Relaxed structures from a DFT study of atomic O adsorbed on Al/Ni-terminated NiAl(110)

They can include metastable forms and reference structures, such as a clean host or a free molecule. Learned potentials proposed many of the starting structures, and made any amorphous part.

A slab (Al32Ni32O), relaxed in rev-vdW-DF2 with the first 32 atoms held:
65
Lattice="9.9787 0 0 -3.3262 9.408 0 0 0 20" pbc="T T F"
Ni 0 0 6
Al 2.495 0 6
Ni 4.989 0 6
Al 7.484 0 6
Al -0.832 2.352 6
Ni 1.663 2.352 6
Al 4.158 2.352 6
Ni 6.652 2.352 6
Ni -1.663 4.704 6
Al 0.832 4.704 6
Ni 3.326 4.704 6
Al 5.821 4.704 6
Al -2.495 7.056 6
Ni 0 7.056 6
Al 2.495 7.056 6
Ni 4.989 7.056 6
Al 0.832 1.176 8.037
Ni 3.326 1.176 8.037
Al 5.821 1.176 8.037
Ni 8.316 1.176 8.037
Ni 0 3.528 8.037
Al 2.495 3.528 8.037
Ni 4.989 3.528 8.037
Al 7.484 3.528 8.037
Al -0.832 5.88 8.037
Ni 1.663 5.88 8.037
Al 4.158 5.88 8.037
Ni 6.653 5.88 8.037
Ni -1.663 8.232 8.037
Al 0.832 8.232 8.037
Ni 3.326 8.232 8.037
Al 5.821 8.232 8.037
Ni -0.001 0.012 10.018
Al 2.498 0.001 10.039
Ni 4.987 0 10.036
Ni 1.68 2.339 10.019
Al 4.158 2.348 10.039
Al -0.831 2.357 10.047
Ni -1.652 4.695 10.016
Al 0.827 4.701 10.046
Ni 3.314 4.7 10.018
Al 7.477 0.011 10.054
Ni 6.655 2.392 10.062
Al 5.82 4.716 10.071
Ni -0.038 7.039 10.063
Al 2.481 7.058 10.055
Ni 4.997 7.05 10.073
Al 7.472 7.052 10.071
Ni 0.067 3.48 11.93
Ni 3.32 1.179 11.973
Ni 8.301 1.205 11.98
Ni 4.951 3.503 11.951
Ni 1.63 5.881 11.979
Ni 6.506 5.982 12.027
Ni -1.655 8.278 11.952
Ni 3.29 8.255 11.979
Al 4.084 5.888 12.15
Al 0.828 1.176 12.168
Al 5.806 1.191 12.18
Al 2.495 3.531 12.167
Al 0.813 8.24 12.18
Al 5.789 8.299 12.15
Al 7.49 3.518 12.251
Al -0.82 5.879 12.252
O 7.837 5.043 13.166

A slab (Al32Ni32O), relaxed in rev-vdW-DF2 with the first 32 atoms held:
65
Lattice="9.9787 0 0 -3.3262 9.408 0 0 0 20" pbc="T T F"
Ni 0 0 6
Al 2.495 0 6
Ni 4.989 0 6
Al 7.484 0 6
Al -0.832 2.352 6
Ni 1.663 2.352 6
Al 4.158 2.352 6
Ni 6.652 2.352 6
Ni -1.663 4.704 6
Al 0.832 4.704 6
Ni 3.326 4.704 6
Al 5.821 4.704 6
Al -2.495 7.056 6
Ni 0 7.056 6
Al 2.495 7.056 6
Ni 4.989 7.056 6
Al 0.832 1.176 8.037
Ni 3.326 1.176 8.037
Al 5.821 1.176 8.037
Ni 8.316 1.176 8.037
Ni 0 3.528 8.037
Al 2.495 3.528 8.037
Ni 4.989 3.528 8.037
Al 7.484 3.528 8.037
Al -0.832 5.88 8.037
Ni 1.663 5.88 8.037
Al 4.158 5.88 8.037
Ni 6.653 5.88 8.037
Ni -1.663 8.232 8.037
Al 0.832 8.232 8.037
Ni 3.326 8.232 8.037
Al 5.821 8.232 8.037
Ni 4.972 0.031 10.021
Al 7.484 0 10.032
Al 9.119 2.313 10.008
Al 4.136 2.367 10.039
Ni 6.616 2.357 10.022
Al -2.474 7.04 10.039
Al 2.523 7.095 10.008
Ni 5.025 7.051 10.022
Ni -3.309 9.376 10.021
Al 2.494 0 10.086
Ni 1.65 2.383 10.091
Ni -1.629 4.703 10.09
Al 0.832 4.704 10.052
Ni 3.294 4.706 10.09
Al 5.822 4.704 10.085
Ni 0.014 7.027 10.091
Ni 8.279 1.124 11.971
Ni 3.291 1.281 12.006
Ni -0.228 3.206 12.028
Ni 4.881 3.526 12.005
Ni 6.762 5.882 12.005
Ni 1.891 6.202 12.03
Ni -1.629 8.127 12.005
Ni 3.363 8.284 11.971
Al 0.831 1.055 12.178
Al 5.796 1.193 12.179
Al 7.371 3.488 12.179
Al 2.339 3.638 12.225
Al -0.676 5.767 12.227
Al 4.271 5.92 12.179
Al 5.846 8.215 12.179
Al 0.831 8.354 12.178
O 0.831 4.703 12.857
